Relaxed structures from a DFT study of an O vacancy holding one H in amorphous Ga-Zn oxide (Ga:Zn = 1:2)

They can include metastable forms and reference structures, such as a clean host or a free molecule. Learned potentials proposed many of the starting structures, and made any amorphous part.

A periodic cell (Ga24HO83Zn48, charge -1), relaxed in HSE06:
156
Lattice="12.5606 0 0 0 12.5606 0 0 0 12.5606" pbc="T T T"
Zn 10.967 9.024 0.014
O 4.51 5.885 0.266
Zn 7.969 7.29 0.265
Zn 3.878 10.082 0.336
Zn 1.363 4.089 0.438
Zn 5.288 0.215 0.455
O 2.016 10.78 0.466
O 12.033 3.755 0.696
Ga 6.014 4.875 0.727
O 9.544 8.124 0.989
Ga 8.12 11.601 0.99
O 3.619 0.985 1.135
O 0.178 0.472 1.174
H 9.316 2.408 1.346
Zn 1.022 9.313 1.288
Ga 11.351 11.787 1.364
O 6.879 0.323 1.454
Zn 2.911 6.425 1.463
O 3.796 8.156 1.569
O 11.693 9.976 1.565
Ga 3.655 2.743 1.735
O 6.933 6.203 1.666
O 7.289 10.143 1.742
Zn 2.156 12.329 1.712
O 5.525 3.506 1.843
O 9.632 12.033 1.904
Zn 12.403 2.201 2.049
Zn 5.687 7.761 1.958
O 1.75 3.057 2.154
Zn 11.178 4.545 2.224
O 4.236 10.795 2.152
Zn 10.315 7.303 2.454
Zn 9.537 2.491 2.902
Ga 5.875 10.519 2.857
O 2.183 5.785 3.086
O 1.224 8.791 3.106
Zn 8.152 9.11 3.109
Zn 3.134 9.303 3.087
O 9.428 4.553 3.224
O 11.652 6.218 3.173
Zn 6.966 0.789 3.313
Zn 7.894 5.776 3.351
Zn 12.044 9.751 3.487
O 3.817 3.238 3.631
O 6.04 8.783 3.602
O 11.784 11.725 3.62
Ga 5.608 3.625 3.732
Ga 2.185 4.073 3.683
O 2.245 12.319 3.662
O 8.847 7.467 3.757
Zn 0.824 7 3.872
Zn 9.804 11.927 3.925
O 8.865 1.131 4.177
O 6.047 11.769 4.182
Zn 12.093 2.676 4.45
O 6.401 5.118 4.444
O 6.204 2.099 4.504
O 8.715 10.411 4.451
Zn 3.931 11.807 4.554
Ga 0.708 12.205 4.622
Zn 10.338 5.489 4.743
O 3.57 9.855 4.873
O 11.308 9.021 5.039
O 1.352 3.573 5.193
Zn 5.087 8.748 5.401
Zn 9.449 8.514 5.474
O 0.275 1.165 5.556
O 11.29 4.026 5.568
Zn 7.286 11.012 5.639
O 4.447 6.955 5.685
O 0.987 6.81 5.771
Zn 8.084 1.472 5.856
O 0.973 10.841 5.926
Zn 0.424 5.01 6.098
Ga 5.887 5.948 6.051
Zn 5.124 1.728 6.191
O 9.966 6.698 6.189
O 4.316 12.508 6.319
Zn 2.394 9.698 6.405
Ga 11.942 10.044 6.395
Zn 1.852 2.003 6.494
Zn 2.736 6.851 6.616
O 5.875 10.042 6.747
O 11.011 11.612 6.731
O 7.135 7.054 6.887
O 3.582 2.579 6.977
O 8.169 12.314 6.953
O 6.847 2.07 7.145
O 8.676 4.362 7.101
O 8.792 9.503 7.067
Zn 11.818 0.769 7.255
O 5.527 4.586 7.264
Zn 10.582 3.863 7.357
Zn 11.434 7.079 7.496
Ga 8.669 6.181 7.551
Ga 9.437 11.138 7.556
Ga 4.945 11.427 7.627
O 2.988 8.506 7.668
O 2.513 5.227 7.819
O 12.145 5.226 7.897
Zn 7.142 8.935 7.852
O 11.923 8.939 7.858
O 10.57 2.056 8.014
Ga 7.117 3.779 7.95
Ga 3.893 4.024 8.035
O 1.012 1.086 8.143
Zn 7.461 0.898 8.708
O 9.895 6.806 8.766
O 6.14 12.042 8.943
Ga 1.063 5.306 8.999
O 3.617 11.472 9.031
O 7.407 5.441 9.099
Zn 1.767 12.129 9.182
O 10.156 10.947 9.272
Zn 3.03 7.943 9.46
Ga 11.588 9.741 9.479
O 7.293 2.853 9.556
Zn 6.253 6.853 9.575
Zn 0.803 2.217 9.697
O 6.668 8.707 9.662
Ga 10.095 2.08 9.803
O 4.115 3.702 9.817
O 1.309 6.961 9.787
O 0.604 10.639 9.864
O 8.929 0.706 10.079
O 4.428 6.647 10.215
O 0.948 4.021 10.294
Ga 4.879 12.058 10.277
O 9.761 3.783 10.431
Ga 10.139 6.895 10.543
Zn 5.678 2.848 10.617
Ga 8.095 4.547 10.627
O 10.711 8.679 10.712
O 1.693 0.749 10.844
O 11.674 1.933 10.753
Ga 9.595 11.743 10.844
O 4.916 1.121 11.173
Zn 3.513 4.927 11.211
O 11.56 6.003 11.327
O 3.323 8.828 11.311
Zn 6.738 9.77 11.274
Zn 1.578 9.867 11.29
Zn 11.528 3.998 11.352
O 8.648 6.231 11.393
Ga 0.624 6.825 11.492
Zn 12.525 0.446 11.711
Zn 3.087 1.651 11.717
O 6.681 4.15 11.781
O 8.226 10.991 11.808
O 5.229 11.08 11.806
Ga 4.565 7.535 11.861
O 11.057 11.709 11.978
O 0.437 8.475 12.232
O 1.888 5.873 12.422
O 3.202 3.396 12.535
O 6.184 8.221 12.467

A periodic cell (Ga24HO83Zn48, charge +1), relaxed in r2SCAN:
156
Lattice="12.5606 0 0 0 12.5606 0 0 0 12.5606" pbc="T T T"
Zn 10.968 8.904 0.027
O 4.475 5.891 0.267
Zn 7.939 7.29 0.26
Zn 3.9 10.002 0.339
Zn 5.316 0.273 0.414
Zn 1.319 4.063 0.431
O 2.028 10.781 0.467
O 11.965 3.726 0.695
Ga 5.986 4.879 0.735
Ga 8.038 11.618 0.937
O 9.49 8.161 1.038
Ga 11.154 11.728 1.028
O 12.487 0.445 1.239
O 3.656 0.997 1.163
Zn 1.021 9.348 1.308
O 6.896 0.415 1.421
Zn 2.87 6.462 1.43
O 11.64 10.024 1.546
O 3.764 8.176 1.642
O 6.91 6.213 1.674
O 7.223 10.172 1.705
Ga 3.63 2.756 1.752
O 5.518 3.497 1.85
Zn 2.513 12.124 1.826
O 9.577 12.087 1.83
Zn 5.655 7.748 1.976
Zn 12.297 2.214 2.071
Zn 11.139 4.704 2.067
O 1.67 3.05 2.155
O 4.182 10.809 2.158
Zn 10.294 7.344 2.491
Ga 5.838 10.534 2.86
Zn 8.144 9.123 3.037
H 12.16 12.346 2.95
O 9.439 4.576 3.074
O 2.111 5.859 3.061
O 1.166 8.864 3.139
O 11.64 6.251 3.2
Zn 3.114 9.253 3.161
Zn 6.916 0.859 3.278
Zn 7.89 5.79 3.349
Zn 11.947 9.765 3.434
O 3.767 3.309 3.624
Ga 2.131 4.14 3.627
O 6.034 8.806 3.599
Zn 9.914 2.772 3.742
Ga 5.575 3.65 3.737
O 2.341 12.338 3.74
O 8.811 7.49 3.768
O 11.895 11.839 3.754
Zn 9.674 12.01 3.829
Zn 0.807 7.073 3.916
O 8.841 1.209 4.167
O 6.039 11.802 4.176
O 8.713 10.46 4.354
O 6.149 2.105 4.512
Zn 12.279 2.591 4.5
O 6.429 5.111 4.45
Zn 4.019 11.802 4.633
Zn 10.441 5.485 4.72
Ga 0.912 12.168 4.817
O 3.572 9.86 4.911
O 11.279 9.058 5.003
O 1.26 3.648 5.133
O 10.886 3.683 5.339
Zn 5.118 8.752 5.402
Zn 9.427 8.464 5.453
O 4.458 6.961 5.648
Zn 7.298 10.983 5.611
O 0.413 1.147 5.664
O 1 6.926 5.824
Zn 8.018 1.456 5.859
Ga 5.907 5.961 6.042
O 1.012 10.794 6.039
Zn 5.1 1.731 6.196
Zn 0.773 5.07 6.227
O 10.005 6.655 6.154
Ga 11.94 10.007 6.406
O 4.255 12.531 6.401
Zn 2.457 9.691 6.493
Zn 2.796 6.928 6.624
Zn 1.937 1.851 6.664
O 5.879 10.052 6.732
O 11.025 11.608 6.668
O 3.572 2.646 6.931
O 7.169 7.064 6.862
O 8.144 12.314 6.913
O 8.752 9.511 6.964
O 8.652 4.337 7.079
O 6.801 2.067 7.158
Zn 11.819 0.722 7.31
Zn 10.557 3.798 7.253
O 5.503 4.624 7.279
Ga 8.684 6.152 7.539
Zn 11.469 7.04 7.45
Ga 9.43 11.139 7.472
O 3.096 8.509 7.728
Ga 4.944 11.403 7.659
O 12.136 5.127 7.77
O 2.424 5.222 7.751
Zn 7.147 8.932 7.842
O 11.905 8.895 7.85
Ga 7.092 3.785 7.949
O 10.605 2.039 8.021
Ga 3.869 4.069 8.032
O 1.007 1.002 8.226
Zn 7.413 0.911 8.712
O 9.944 6.758 8.737
Ga 0.994 5.285 9.002
O 6.147 12.013 8.971
O 7.416 5.455 9.079
O 3.609 11.423 9.068
O 10.117 10.887 9.187
Zn 1.762 12.053 9.249
Zn 6.228 6.844 9.511
Zn 2.987 7.93 9.498
Ga 11.565 9.702 9.478
O 7.249 2.869 9.564
O 6.639 8.699 9.64
Zn 0.793 2.194 9.724
Ga 10.085 2.079 9.796
O 4.033 3.701 9.809
O 1.241 6.951 9.764
O 0.606 10.559 9.856
O 8.895 0.711 10.03
O 4.407 6.606 10.168
O 0.891 4.007 10.296
Ga 4.869 12.04 10.299
O 9.73 3.776 10.436
Ga 10.111 6.869 10.525
Zn 5.62 2.87 10.601
Ga 8.059 4.543 10.622
O 10.679 8.654 10.717
Ga 9.516 11.704 10.72
O 11.653 1.944 10.784
O 1.682 0.722 10.886
O 4.893 1.13 11.163
Zn 3.468 4.916 11.224
Zn 11.504 3.995 11.322
O 3.296 8.769 11.344
Zn 1.573 9.849 11.306
Zn 6.711 9.757 11.25
O 11.525 5.994 11.368
O 8.627 6.227 11.4
Ga 0.595 6.819 11.496
Zn 12.538 0.5 11.76
Zn 3.065 1.632 11.751
O 6.631 4.163 11.772
Ga 4.598 7.49 11.801
O 8.198 10.981 11.77
O 5.224 11.077 11.843
O 11.053 11.68 11.755
O 0.413 8.46 12.277
O 1.858 5.842 12.405
O 3.169 3.388 12.549
O 6.162 8.226 12.468

A periodic cell (Ga24HO83Zn48, charge +1), relaxed in HSE06:
156
Lattice="12.5606 0 0 0 12.5606 0 0 0 12.5606" pbc="T T T"
Zn 10.974 8.874 0.03
O 4.488 5.891 0.25
Zn 7.948 7.275 0.262
Zn 3.9 10.002 0.327
Zn 5.321 0.282 0.401
Zn 1.32 4.07 0.449
O 2.032 10.775 0.468
O 11.964 3.74 0.697
Ga 5.987 4.876 0.732
Ga 8.029 11.616 0.937
O 9.512 8.115 1.028
Ga 11.141 11.711 1.027
O 12.459 0.432 1.249
O 3.664 1.002 1.162
Zn 1 9.364 1.301
O 6.889 0.407 1.424
Zn 2.882 6.47 1.402
O 3.774 8.18 1.622
O 11.627 10.017 1.552
Ga 3.626 2.758 1.749
O 6.902 6.212 1.669
O 7.224 10.173 1.713
O 5.518 3.502 1.848
Zn 2.542 12.12 1.829
O 9.568 12.085 1.819
Zn 5.663 7.763 1.958
Zn 12.278 2.211 2.058
Zn 11.135 4.714 2.072
O 4.188 10.808 2.148
O 1.663 3.035 2.152
Zn 10.271 7.349 2.529
Ga 5.837 10.549 2.856
H 12.163 12.354 2.934
O 2.103 5.851 3.01
O 9.432 4.589 3.07
O 1.174 8.87 3.125
Zn 8.118 9.145 3.087
Zn 3.12 9.259 3.143
O 11.635 6.253 3.21
Zn 6.908 0.869 3.28
Zn 7.879 5.79 3.344
Zn 11.985 9.787 3.448
O 3.76 3.336 3.598
Ga 2.12 4.147 3.602
O 6.027 8.822 3.59
Zn 9.917 2.775 3.722
Ga 5.565 3.657 3.73
O 11.902 11.857 3.742
O 2.34 12.324 3.741
O 8.787 7.499 3.784
Zn 9.662 12.031 3.81
Zn 0.822 7.066 3.888
O 8.825 1.223 4.16
O 6.025 11.809 4.173
O 8.696 10.498 4.359
O 6.122 2.113 4.502
Zn 12.296 2.603 4.536
O 6.425 5.104 4.453
Zn 4.015 11.796 4.645
Zn 10.446 5.468 4.724
Ga 0.909 12.173 4.81
O 3.572 9.853 4.902
O 11.259 9.083 4.997
O 1.244 3.702 5.103
O 10.858 3.66 5.338
Zn 5.119 8.761 5.397
Zn 9.433 8.449 5.47
Zn 7.292 11.005 5.621
O 0.454 1.146 5.68
O 4.49 6.964 5.653
O 1.061 6.95 5.788
Zn 8.036 1.458 5.868
Ga 5.92 5.952 6.046
O 0.993 10.78 6.009
Zn 5.105 1.74 6.196
Zn 0.811 5.11 6.227
O 10.002 6.641 6.16
Ga 11.926 10.01 6.406
O 4.23 12.543 6.411
Zn 2.43 9.662 6.457
Zn 2.832 6.928 6.627
Zn 1.992 1.757 6.732
O 5.869 10.072 6.734
O 11.03 11.61 6.697
O 3.577 2.653 6.94
O 7.171 7.053 6.88
O 8.157 12.321 6.922
O 8.748 9.523 6.957
O 8.653 4.332 7.095
O 6.808 2.072 7.151
Zn 11.832 0.725 7.314
Zn 10.563 3.8 7.252
O 5.509 4.623 7.283
Ga 8.681 6.141 7.547
Zn 11.445 7.042 7.472
Ga 9.432 11.138 7.479
O 3.09 8.52 7.722
Ga 4.928 11.414 7.662
O 12.152 5.149 7.752
O 2.437 5.228 7.757
Zn 7.142 8.943 7.831
O 11.89 8.901 7.848
O 10.641 2.054 8.042
Ga 7.093 3.782 7.956
Ga 3.876 4.073 8.036
O 1.01 0.971 8.254
Zn 7.411 0.913 8.712
O 9.931 6.747 8.745
Ga 0.996 5.285 8.992
O 6.133 12.027 8.961
O 7.415 5.439 9.088
O 3.609 11.435 9.074
O 10.102 10.871 9.195
Zn 1.753 12.033 9.294
Zn 6.243 6.849 9.505
Zn 2.997 7.917 9.486
Ga 11.557 9.698 9.48
O 7.242 2.858 9.561
O 6.658 8.7 9.633
Zn 0.777 2.178 9.744
Ga 10.089 2.077 9.804
O 4.04 3.71 9.81
O 1.248 6.942 9.763
O 0.598 10.536 9.872
O 8.908 0.705 10.016
O 4.424 6.614 10.161
O 0.876 4.004 10.268
Ga 4.87 12.044 10.296
O 9.72 3.76 10.453
Ga 10.108 6.865 10.528
Zn 5.621 2.873 10.606
Ga 8.058 4.535 10.628
O 10.684 8.642 10.715
Ga 9.513 11.703 10.722
O 11.644 1.939 10.8
O 1.67 0.725 10.911
O 4.887 1.129 11.158
Zn 3.468 4.915 11.226
Zn 6.714 9.757 11.243
Zn 11.496 3.995 11.328
O 3.303 8.763 11.335
Zn 1.57 9.816 11.316
O 11.527 5.993 11.353
O 8.626 6.219 11.393
Ga 0.597 6.805 11.486
Zn 12.523 0.501 11.781
Zn 3.068 1.629 11.76
O 6.645 4.148 11.784
Ga 4.607 7.491 11.791
O 8.191 10.994 11.77
O 5.224 11.08 11.832
O 11.041 11.678 11.758
O 0.414 8.434 12.286
O 1.863 5.834 12.387
O 6.17 8.222 12.455
O 3.166 3.386 12.556

A periodic cell (Ga24HO83Zn48, charge +1), relaxed in r2SCAN:
156
Lattice="12.5606 0 0 0 12.5606 0 0 0 12.5606" pbc="T T T"
O 4.489 5.899 0.271
Zn 7.955 7.31 0.252
Zn 3.879 10.075 0.338
Zn 5.252 0.236 0.441
Zn 1.343 4.084 0.36
O 1.998 10.763 0.482
O 12 3.715 0.666
Ga 6.004 4.888 0.716
Ga 8.028 11.66 0.875
O 9.5 8.2 1.007
O 3.606 1.004 1.129
O 0.208 0.495 1.174
Zn 0.983 9.293 1.288
O 6.891 0.441 1.392
Zn 2.877 6.449 1.454
Ga 11.412 11.826 1.469
O 3.781 8.173 1.59
O 11.616 10.001 1.591
Ga 3.653 2.768 1.711
O 6.934 6.21 1.659
Zn 2.179 12.322 1.684
O 9.607 12.355 1.7
O 5.516 3.509 1.833
O 7.338 10.233 1.759
Zn 12.435 2.229 2.046
Zn 5.666 7.737 1.971
O 1.746 3.119 2.124
Zn 11.159 4.609 2.103
O 4.245 10.819 2.138
Zn 10.342 7.336 2.409
H 9.386 0.371 2.459
Ga 5.875 10.498 2.851
Zn 8.239 9.132 3.042
O 9.43 4.534 3.091
O 2.2 5.853 3.125
O 1.182 8.812 3.114
Zn 3.105 9.317 3.078
O 11.65 6.22 3.166
Zn 6.867 0.787 3.27
Zn 7.907 5.801 3.341
Zn 11.974 9.705 3.473
O 3.813 3.231 3.647
O 6.082 8.78 3.587
O 11.745 11.747 3.597
O 2.256 12.3 3.63
Ga 5.609 3.636 3.724
Ga 2.205 4.122 3.654
O 8.873 7.471 3.74
Zn 9.83 2.78 3.864
Zn 0.824 7.031 3.912
O 8.963 1.062 4.184
O 6.027 11.78 4.167
Zn 12.275 2.62 4.435
O 6.429 5.117 4.432
O 8.726 10.423 4.447
O 6.254 2.104 4.502
Zn 3.933 11.804 4.534
Zn 10.005 11.856 4.589
Ga 0.733 12.163 4.587
Zn 10.454 5.513 4.7
O 3.559 9.853 4.864
O 11.26 8.99 5.024
O 1.289 3.606 5.136
O 10.901 3.693 5.339
Zn 5.094 8.746 5.363
Zn 9.397 8.449 5.483
O 0.335 1.113 5.571
Zn 7.251 10.977 5.603
O 4.451 6.964 5.686
Zn 7.983 1.416 5.817
O 0.968 6.89 5.827
O 0.944 10.826 5.918
Ga 5.905 5.953 6.036
Zn 5.095 1.713 6.185
Zn 0.791 5.028 6.239
O 10.004 6.638 6.16
O 4.262 12.504 6.318
Zn 2.404 9.732 6.417
Ga 11.929 9.997 6.374
O 10.896 11.606 6.511
Zn 1.894 1.828 6.562
Zn 2.766 6.948 6.632
O 5.871 10.028 6.72
O 7.183 7.053 6.834
O 3.546 2.601 6.913
O 8.148 12.282 6.906
O 6.797 2.039 7.145
O 8.653 4.326 7.078
O 8.806 9.449 7.089
Zn 11.791 0.735 7.238
O 5.501 4.587 7.242
Zn 10.561 3.8 7.26
Zn 11.48 7.038 7.434
Ga 8.688 6.144 7.545
Ga 9.395 11.108 7.558
Ga 4.931 11.405 7.617
O 2.419 5.207 7.747
O 2.999 8.56 7.702
O 12.14 5.107 7.772
Zn 7.12 8.896 7.831
O 11.912 8.918 7.838
Ga 7.09 3.766 7.931
O 10.56 2.013 7.991
Ga 3.858 4.037 7.997
O 0.973 1 8.158
Zn 7.426 0.902 8.727
O 9.961 6.74 8.737
O 6.144 12.015 8.93
Ga 0.993 5.273 9.015
O 3.614 11.445 9.031
O 7.402 5.448 9.069
O 10.251 11.023 9.208
Zn 1.772 12.074 9.197
O 7.265 2.851 9.546
Zn 2.988 7.963 9.483
Ga 11.597 9.709 9.47
Zn 6.229 6.833 9.568
O 6.634 8.69 9.641
Zn 0.755 2.161 9.698
Ga 10.075 2.06 9.782
O 4.062 3.707 9.778
O 1.254 6.943 9.762
O 0.602 10.61 9.863
O 8.897 0.692 10.082
O 4.397 6.641 10.205
O 0.866 3.976 10.294
Ga 4.878 12.05 10.271
O 9.741 3.763 10.426
Ga 10.12 6.894 10.526
Zn 5.634 2.858 10.59
Ga 8.075 4.548 10.608
O 10.643 8.699 10.686
O 1.677 0.71 10.845
O 11.638 1.867 10.758
Ga 9.634 11.743 10.818
O 4.891 1.128 11.151
Zn 3.536 4.945 11.197
Zn 6.722 9.758 11.235
Zn 11.506 3.989 11.31
O 11.531 5.998 11.339
O 3.301 8.825 11.32
Zn 1.573 9.88 11.303
O 8.625 6.238 11.383
Ga 0.586 6.849 11.495
Zn 12.513 0.377 11.703
Zn 3.055 1.658 11.687
O 6.642 4.163 11.752
O 8.241 10.967 11.758
O 5.245 11.088 11.819
Ga 4.566 7.542 11.853
O 11.046 11.637 12.028
O 0.373 8.509 12.22
O 1.855 5.89 12.419
O 3.193 3.406 12.494
O 6.174 8.249 12.479
Zn 10.899 9.136 12.535

A periodic cell (Ga24HO83Zn48, charge +1), relaxed in HSE06:
156
Lattice="12.5606 0 0 0 12.5606 0 0 0 12.5606" pbc="T T T"
O 4.497 5.899 0.257
Zn 7.958 7.295 0.253
Zn 3.876 10.076 0.325
Zn 5.258 0.245 0.43
Zn 1.339 4.09 0.403
O 1.996 10.761 0.478
O 11.992 3.727 0.672
Ga 6 4.882 0.715
Ga 8.028 11.658 0.877
O 9.517 8.157 0.993
O 3.608 1.004 1.129
O 0.189 0.486 1.185
Zn 0.967 9.31 1.281
O 6.891 0.433 1.392
Zn 2.889 6.453 1.433
Ga 11.396 11.815 1.447
O 3.785 8.174 1.577
O 11.607 10 1.593
Ga 3.644 2.761 1.715
O 6.923 6.206 1.655
Zn 2.18 12.321 1.687
O 9.602 12.351 1.705
O 5.511 3.509 1.831
O 7.341 10.238 1.766
Zn 12.394 2.224 2.041
Zn 5.668 7.747 1.956
O 1.726 3.091 2.14
Zn 11.139 4.653 2.076
O 4.245 10.817 2.125
H 9.387 0.362 2.465
Zn 10.312 7.353 2.454
Ga 5.87 10.517 2.838
O 9.427 4.54 3.074
O 2.19 5.832 3.08
O 1.19 8.815 3.099
Zn 8.191 9.147 3.1
Zn 3.11 9.325 3.065
O 11.642 6.228 3.171
Zn 6.889 0.791 3.274
Zn 7.896 5.79 3.333
Zn 12.011 9.728 3.483
O 3.81 3.243 3.627
Ga 2.198 4.118 3.644
O 6.072 8.799 3.574
O 11.747 11.75 3.609
O 2.25 12.284 3.633
Ga 5.605 3.632 3.717
Zn 9.894 2.76 3.788
O 8.841 7.475 3.755
Zn 0.838 7.023 3.881
O 8.957 1.069 4.162
O 6.019 11.788 4.158
O 6.424 5.105 4.434
O 6.243 2.107 4.494
Zn 12.301 2.624 4.488
O 8.711 10.444 4.465
Zn 3.932 11.8 4.542
Zn 10.003 11.859 4.587
Ga 0.734 12.158 4.593
Zn 10.451 5.492 4.7
O 3.56 9.85 4.857
O 11.244 9.009 5.013
O 1.294 3.637 5.132
O 10.882 3.676 5.332
Zn 5.097 8.756 5.358
Zn 9.401 8.44 5.498
O 0.373 1.103 5.589
Zn 7.239 11.006 5.612
O 4.481 6.967 5.68
Zn 7.998 1.437 5.808
O 1.029 6.906 5.788
O 0.93 10.806 5.905
Ga 5.916 5.944 6.037
Zn 5.105 1.72 6.188
Zn 0.821 5.064 6.238
O 9.997 6.627 6.162
O 4.253 12.514 6.323
Zn 2.388 9.705 6.393
Ga 11.913 9.996 6.371
O 10.899 11.609 6.522
Zn 1.934 1.771 6.611
Zn 2.802 6.945 6.629
O 5.864 10.046 6.723
O 3.558 2.607 6.927
O 7.181 7.043 6.851
O 8.162 12.296 6.905
O 6.81 2.05 7.136
O 8.652 4.325 7.094
O 8.807 9.458 7.093
Zn 11.804 0.731 7.247
Zn 10.561 3.8 7.25
O 5.505 4.591 7.251
Zn 11.45 7.04 7.455
Ga 8.682 6.136 7.55
Ga 9.396 11.111 7.557
Ga 4.922 11.417 7.62
O 3.004 8.561 7.697
O 12.152 5.132 7.754
O 2.433 5.212 7.753
Zn 7.117 8.908 7.825
O 11.896 8.922 7.835
Ga 7.09 3.766 7.939
O 10.597 2.027 8.009
Ga 3.866 4.041 8.008
O 0.979 0.979 8.178
Zn 7.428 0.908 8.719
O 9.945 6.733 8.745
O 6.133 12.032 8.922
Ga 0.994 5.278 9.001
O 3.616 11.458 9.035
O 7.399 5.436 9.08
O 10.239 11.013 9.213
Zn 1.766 12.061 9.233
O 7.256 2.844 9.544
Zn 2.997 7.95 9.474
Ga 11.588 9.708 9.469
Zn 6.238 6.837 9.563
O 6.646 8.691 9.637
Zn 0.747 2.153 9.709
Ga 10.079 2.064 9.787
O 4.063 3.716 9.787
O 1.259 6.936 9.764
O 0.598 10.587 9.87
O 8.911 0.69 10.066
O 4.408 6.646 10.202
O 0.854 3.98 10.263
Ga 4.881 12.058 10.267
O 9.731 3.753 10.44
Ga 10.116 6.89 10.528
Zn 5.636 2.863 10.595
Ga 8.074 4.543 10.614
O 10.65 8.689 10.683
O 11.633 1.877 10.769
Ga 9.629 11.745 10.816
O 1.67 0.719 10.861
O 4.887 1.129 11.149
Zn 3.52 4.945 11.205
Zn 6.722 9.761 11.231
Zn 11.506 3.989 11.308
O 11.53 5.998 11.33
O 3.304 8.818 11.316
Zn 1.566 9.85 11.31
O 8.624 6.232 11.377
Ga 0.587 6.833 11.488
Zn 12.504 0.4 11.723
Zn 3.06 1.658 11.698
O 6.655 4.151 11.766
Ga 4.573 7.541 11.843
O 8.237 10.982 11.758
O 5.242 11.093 11.806
O 11.035 11.658 12.025
O 0.373 8.482 12.23
O 1.855 5.877 12.408
O 3.18 3.405 12.514
O 6.176 8.245 12.47
Zn 10.907 9.088 12.543

A periodic cell (Ga24HO83Zn48, charge +1), relaxed in r2SCAN:
156
Lattice="12.5606 0 0 0 12.5606 0 0 0 12.5606" pbc="T T T"
O 3.068 3.473 0.011
O 4.524 5.945 0.104
Zn 7.93 7.351 0.238
Zn 3.915 9.984 0.31
O 2.046 10.758 0.407
Zn 5.217 0.241 0.466
Zn 1.338 4.388 0.661
Ga 5.983 4.903 0.67
O 11.953 3.827 0.806
O 9.528 8.151 0.902
Ga 8.053 11.68 0.981
O 0.182 0.319 1.132
O 3.577 1.07 1.151
Zn 2.914 6.639 1.177
Zn 0.95 9.407 1.276
Zn 0.06 2.126 1.377
Ga 11.271 11.768 1.396
O 6.785 0.349 1.508
O 6.878 6.246 1.639
O 3.791 8.258 1.608
O 11.585 9.954 1.622
Ga 3.648 2.833 1.704
Zn 2.352 12.206 1.718
O 5.562 3.498 1.778
O 7.29 10.204 1.766
O 9.575 12.233 1.846
Zn 5.683 7.849 1.908
Zn 11.023 4.845 2.063
O 4.213 10.898 2.078
O 1.591 2.988 2.196
O 1.762 5.84 2.5
Zn 10.293 7.57 2.467
Ga 5.838 10.633 2.833
O 9.403 4.607 3.12
O 1.174 8.968 3.1
Zn 3.11 9.391 3.061
O 11.569 6.366 3.203
Zn 8.073 9.228 3.233
Zn 7.882 5.893 3.29
Zn 6.819 0.888 3.368
O 3.712 3.765 3.399
Ga 1.997 4.303 3.469
Zn 11.944 9.815 3.539
O 6.029 8.867 3.569
O 11.683 11.827 3.615
O 2.248 12.263 3.639
Ga 5.536 3.732 3.661
Zn 0.841 7.141 3.692
O 8.816 7.551 3.779
Zn 9.678 12.089 3.865
Zn 9.367 2.965 4.139
O 8.635 1.239 4.166
O 5.914 11.812 4.253
O 5.74 2.095 4.358
O 6.559 5.045 4.451
O 8.66 10.579 4.495
Zn 3.871 11.781 4.629
Ga 0.7 12.143 4.566
Zn 10.485 5.594 4.718
O 3.553 9.822 4.853
O 1.088 4.171 4.98
O 11.239 8.962 5.042
Zn 12.45 2.732 5.155
O 10.847 3.695 5.228
Zn 5.109 8.782 5.354
O 1.466 7.29 5.544
Zn 9.405 8.43 5.519
O 0.573 1.092 5.637
O 4.616 6.929 5.582
Zn 7.19 11.109 5.657
O 0.918 10.726 5.797
Ga 5.998 5.876 6.035
Zn 2.142 9.254 6.079
Zn 8.586 1.283 6.202
Zn 5.167 1.716 6.169
Zn 0.901 5.59 6.177
O 9.954 6.61 6.221
H 10.191 1.446 6.283
Ga 11.907 9.998 6.394
O 4.012 12.516 6.456
Zn 3.127 6.903 6.747
O 5.826 10.059 6.745
O 11.005 11.54 6.817
Zn 2.319 1.131 6.879
O 3.57 2.551 6.914
O 6.938 1.971 6.989
O 7.14 6.978 7.017
O 8.725 4.237 7.096
O 8.814 9.351 7.104
O 8.101 12.149 7.107
Zn 11.758 0.736 7.23
O 5.532 4.513 7.229
Zn 10.638 3.796 7.265
O 12.202 5.261 7.602
Ga 8.677 6.045 7.616
Zn 11.338 7.083 7.588
O 3.067 8.605 7.643
Ga 9.424 11.002 7.595
O 2.488 5.252 7.706
Ga 4.768 11.312 7.674
Ga 7.121 3.634 7.897
O 11.939 8.878 7.858
Zn 7.104 8.975 7.859
Ga 3.861 3.983 7.982
O 0.968 0.769 8.206
O 11.183 2.304 8.357
Zn 7.384 0.819 8.725
O 9.935 6.588 8.841
Ga 0.999 5.263 8.922
O 6 12.043 8.928
O 7.422 5.31 9.076
O 3.54 11.325 9.134
Zn 6.257 6.791 9.293
O 10.093 10.792 9.316
Zn 1.722 11.939 9.299
Zn 2.96 7.963 9.397
O 7.194 2.709 9.509
Ga 11.561 9.646 9.494
Zn 0.583 2.091 9.619
O 1.183 6.962 9.65
O 6.619 8.664 9.656
O 4.004 3.687 9.78
O 9.031 0.665 9.94
Ga 10.18 2.07 9.927
O 4.436 6.621 9.973
O 0.518 10.566 9.988
O 0.774 3.942 10.133
Ga 4.793 12.061 10.313
Zn 5.586 2.824 10.571
O 9.719 3.726 10.567
Ga 10.098 6.798 10.63
Ga 8.057 4.504 10.654
O 10.722 8.549 10.705
O 1.658 0.708 10.843
Ga 9.574 11.708 10.826
O 11.654 1.856 11.06
O 4.796 1.138 11.189
Zn 3.444 4.928 11.151
Zn 6.725 9.819 11.217
Zn 11.587 3.972 11.325
O 3.339 8.731 11.261
Zn 1.638 9.771 11.283
O 11.54 5.943 11.433
O 8.581 6.177 11.438
Ga 0.556 6.871 11.393
Zn 12.556 0.149 11.631
Ga 4.732 7.509 11.575
Zn 2.964 1.716 11.73
O 6.611 4.1 11.737
O 5.209 11.08 11.822
O 8.15 11.075 11.789
O 11.019 11.523 11.988
O 1.907 5.903 12.182
O 0.42 8.469 12.249
O 6.179 8.281 12.434
Zn 10.934 9.122 12.515
